Relaxed point defects in Cd2Rh5SiB2 (P4/mbm)

Each is one defect in a periodic cell, named by the atoms that it adds and removes. Nearby atoms may have rearranged, and its site needn't be the most stable one. Unless it was free, the lattice is the bulk crystal's, which may come from another functional.

One interstitial H atom (B12Cd12HRh30Si6), relaxed in LDA with the lattice free:
61
Lattice="0.0002 -0.0001 8.5364 9.367 -0.0019 0.0003 -0.0019 9.3518 -0.0001" pbc="T T T"
Rh 7.38 0.624 1.403
H 8.457 1.884 1.401
Rh 0.737 1.956 1.404
Rh 5.336 2.699 1.404
Rh 2.738 4.025 1.403
Rh 0.001 4.647 1.404
Rh 6.649 5.325 1.404
Rh 4.033 6.629 1.404
Rh 8.721 7.379 1.404
Rh 1.962 8.69 1.404
Rh 4.682 9.333 1.404
B 5.843 1.169 2.843
Cd 3.06 1.641 2.838
B 1.186 3.514 2.841
Si 4.682 4.672 2.828
B 8.2 5.841 2.828
Cd 1.653 6.312 2.825
Cd 6.332 7.69 2.83
B 3.512 8.17 2.826
Cd 7.653 3.093 2.882
Si 0.02 9.317 2.854
Rh 7.408 0.648 4.243
Rh 0.662 1.951 4.245
Rh 4.031 6.627 4.249
Rh 5.322 2.71 4.258
Rh 2.72 4.019 4.252
Rh 0.003 4.672 4.251
Rh 6.644 5.332 4.255
Rh 8.716 7.382 4.251
Rh 1.975 8.69 4.25
Rh 4.691 9.339 4.252
B 5.863 1.161 5.672
Cd 3.033 1.633 5.672
Cd 7.726 3.012 5.672
B 1.175 3.494 5.672
Si 4.684 4.679 5.672
B 8.192 5.836 5.672
Cd 1.652 6.317 5.672
Cd 6.342 7.705 5.672
B 3.517 8.166 5.672
Si 0.005 9.348 5.672
Rh 7.408 0.648 7.1
Rh 0.662 1.952 7.099
Rh 5.321 2.71 7.086
Rh 2.72 4.019 7.091
Rh 0.003 4.672 7.093
Rh 6.643 5.332 7.089
Rh 4.031 6.628 7.095
Rh 8.717 7.382 7.093
Rh 1.975 8.69 7.094
Rh 4.691 9.339 7.092
B 5.843 1.169 8.501
Cd 3.059 1.641 8.506
Cd 7.652 3.093 8.462
B 1.187 3.514 8.503
Si 4.682 4.672 8.516
B 8.2 5.841 8.516
Cd 1.653 6.312 8.519
Cd 6.332 7.69 8.513
B 3.512 8.17 8.518
Si 0.02 9.316 8.489
